Relaxed surfaces of Y3Au7Sn3 (P63/m)

Miller indices refer to the conventional cell with roughly a = 8.1 Å, c = 9.4 Å. A slab's termination, or an adsorbate's site, needn't be the most stable one. Unless it was free, the lattice is the bulk crystal's, which may come from another functional.

A (10-10) slab with Au9Sn3Y beyond the crystal's formula (58 Au, 24 Sn and 22 Y atoms), relaxed in r2SCAN:
104
Lattice="9.5135 0 0 0 16.3824 0 0 0 27.3325" pbc="T T F"
Au 7.135 15.884 7.224
Au 7.135 7.758 7.266
Sn 0.159 0.352 7.541
Sn 4.598 0.352 7.541
Au 0.897 3.088 7.629
Au 3.86 3.088 7.629
Sn 0.283 8.272 7.564
Sn 4.474 8.272 7.564
Au 5.666 5.36 7.722
Au 8.604 5.36 7.722
Au 0.67 11.019 7.74
Au 4.087 11.019 7.74
Au 5.693 13.507 7.874
Au 8.577 13.507 7.874
Y 7.135 2.769 8.04
Y 7.135 10.775 8.016
Y 2.378 5.684 8.089
Au 2.378 12.868 9.254
Y 2.378 1.676 9.805
Y 2.378 9.712 9.823
Au 0.947 15.32 9.79
Au 3.81 15.32 9.79
Au 5.618 1.328 10.118
Au 8.652 1.328 10.118
Y 7.135 6.69 10.129
Y 7.135 15.026 10.111
Sn 4.78 4.184 10.233
Sn 9.491 4.184 10.233
Au 0.858 7.023 10.184
Au 3.899 7.023 10.184
Au 5.65 9.396 10.167
Au 8.62 9.396 10.167
Sn 4.919 12.286 10.244
Sn 9.351 12.286 10.244
Y 2.378 13.475 12.223
Au 2.378 0 12.276
Y 7.135 2.752 12.337
Y 2.378 5.25 12.3
Y 7.135 10.897 12.312
Au 2.378 8.175 12.414
Au 0.946 10.744 12.392
Au 3.81 10.744 12.392
Sn 5.103 0.01 12.54
Sn 9.167 0.01 12.54
Au 0.93 2.608 12.451
Au 3.827 2.608 12.451
Au 5.723 13.701 12.533
Au 8.547 13.701 12.533
Au 5.725 5.467 12.611
Au 8.545 5.467 12.611
Sn 5.145 8.176 12.668
Sn 9.125 8.176 12.668
Sn 0.389 12.302 14.664
Sn 4.368 12.302 14.664
Au 0.968 15.011 14.721
Au 3.789 15.011 14.721
Sn 0.346 4.086 14.792
Sn 4.411 4.086 14.792
Au 0.966 6.777 14.799
Au 3.791 6.777 14.799
Au 5.686 1.487 14.881
Au 8.584 1.487 14.881
Au 5.703 9.734 14.941
Au 8.567 9.734 14.941
Au 7.135 12.303 14.918
Y 2.378 1.344 14.996
Y 2.378 9.581 15.02
Y 7.135 15.228 15.033
Au 7.135 4.096 15.057
Y 7.135 7.004 15.109
Sn 0.162 8.192 17.088
Sn 4.595 8.192 17.088
Au 5.615 13.455 17.149
Au 8.656 13.455 17.149
Sn 0.023 16.294 17.1
Sn 4.734 16.294 17.1
Au 0.861 2.767 17.215
Au 3.896 2.767 17.215
Y 2.378 5.452 17.222
Au 0.893 11.082 17.165
Au 3.863 11.082 17.165
Y 2.378 13.788 17.204
Y 7.135 2.42 17.528
Au 5.704 5.158 17.543
Au 8.567 5.158 17.543
Y 7.135 10.766 17.509
Au 7.135 7.61 18.078
Y 7.135 14.794 19.244
Y 2.378 1.326 19.293
Y 2.378 9.703 19.316
Au 0.937 6.971 19.459
Au 3.82 6.971 19.459
Au 5.426 9.459 19.593
Au 8.844 9.459 19.593
Au 0.909 15.118 19.611
Au 3.847 15.118 19.611
Au 5.653 1.008 19.703
Au 8.617 1.008 19.703
Sn 4.915 3.743 19.791
Sn 9.355 3.743 19.791
Sn 5.039 12.206 19.768
Sn 9.231 12.206 19.768
Au 2.378 4.594 20.108
Au 2.378 12.72 20.067

A (10-10) slab (28 Au, 12 Sn and 12 Y atoms), relaxed in r2SCAN:
52
Lattice="8.1912 0 0 0 9.5135 0 0 0 27.3325" pbc="T T F"
Au 0.449 7.135 7.244
Sn 8.151 0.282 7.611
Sn 8.151 4.475 7.611
Au 2.915 5.685 7.727
Au 2.915 8.586 7.727
Au 5.272 0.862 7.756
Au 5.272 3.895 7.756
Y 5.592 7.135 8.003
Y 2.607 2.378 8.092
Y 6.733 2.378 9.837
Au 6.974 5.624 10.103
Y 1.48 7.135 10.078
Au 6.974 8.646 10.103
Au 1.236 0.869 10.197
Au 1.236 3.888 10.197
Sn 4.063 4.778 10.214
Sn 4.063 9.492 10.214
Y 5.456 7.135 12.236
Y 2.96 2.378 12.306
Au 5.636 0.944 12.373
Au 5.636 3.813 12.373
Au 0.022 2.378 12.451
Au 2.702 5.722 12.547
Au 2.702 8.548 12.547
Sn 8.175 5.146 12.632
Sn 8.175 9.124 12.632
Sn 4.112 0.389 14.7
Sn 4.112 4.367 14.7
Au 1.394 0.965 14.785
Au 1.394 3.792 14.785
Au 4.073 7.135 14.881
Au 6.651 5.701 14.959
Y 1.135 7.135 15.026
Au 6.651 8.569 14.959
Y 6.831 2.378 15.097
Sn 0.033 0.022 17.119
Sn 0.033 4.735 17.119
Au 2.86 5.625 17.136
Au 2.86 8.645 17.136
Au 5.313 0.867 17.229
Au 5.313 3.89 17.229
Y 2.616 2.378 17.254
Y 5.554 7.135 17.496
Y 1.489 7.135 19.241
Y 6.694 2.378 19.33
Au 1.181 0.928 19.606
Au 1.181 3.829 19.606
Au 7.015 5.619 19.576
Au 7.015 8.651 19.576
Sn 4.136 5.039 19.722
Sn 4.136 9.231 19.722
Au 3.647 2.378 20.088

A (10-10) slab with Au18Sn6Y2 beyond the crystal's formula (32 Au, 12 Sn and 8 Y atoms), relaxed in r2SCAN:
52
Lattice="8.1912 0 0 0 9.5135 0 0 0 27.3325" pbc="T T F"
Au 0.988 7.135 7.24
Sn 8.153 0.147 7.392
Sn 8.153 4.609 7.392
Au 5.473 0.404 7.953
Au 5.473 4.353 7.953
Au 2.735 5.121 7.975
Au 2.735 9.149 7.975
Au 3.559 2.378 9.053
Au 4.575 7.135 9.134
Y 6.573 2.378 9.838
Au 1.053 0.979 9.935
Au 1.053 3.777 9.935
Au 7.1 5.722 9.945
Au 7.1 8.548 9.945
Y 1.591 7.135 10.104
Sn 4.078 0.006 10.44
Sn 4.078 4.751 10.44
Y 2.918 2.378 12.31
Y 5.474 7.135 12.258
Au 0.004 2.378 12.36
Au 5.633 0.952 12.546
Au 5.633 3.805 12.546
Sn 8.171 5.128 12.469
Sn 8.171 9.142 12.469
Au 2.658 5.725 12.656
Au 2.658 8.545 12.656
Au 1.438 0.969 14.677
Au 1.438 3.788 14.677
Au 6.654 5.709 14.786
Au 6.654 8.562 14.786
Sn 4.116 0.371 14.863
Sn 4.116 4.385 14.863
Y 1.178 7.135 15.022
Au 4.091 7.135 14.973
Y 6.813 2.378 15.075
Sn 0.018 4.763 16.893
Sn 0.018 9.507 16.893
Y 2.505 2.378 17.228
Au 5.187 0.965 17.387
Au 5.187 3.791 17.387
Au 3.043 5.736 17.398
Au 3.043 8.534 17.398
Y 5.714 7.135 17.495
Au 7.712 2.378 18.199
Au 0.537 7.135 18.28
Au 1.361 0.364 19.357
Au 1.361 4.393 19.357
Au 6.814 5.16 19.38
Au 6.814 9.11 19.38
Sn 4.133 4.904 19.941
Sn 4.133 9.366 19.941
Au 3.108 2.378 20.092
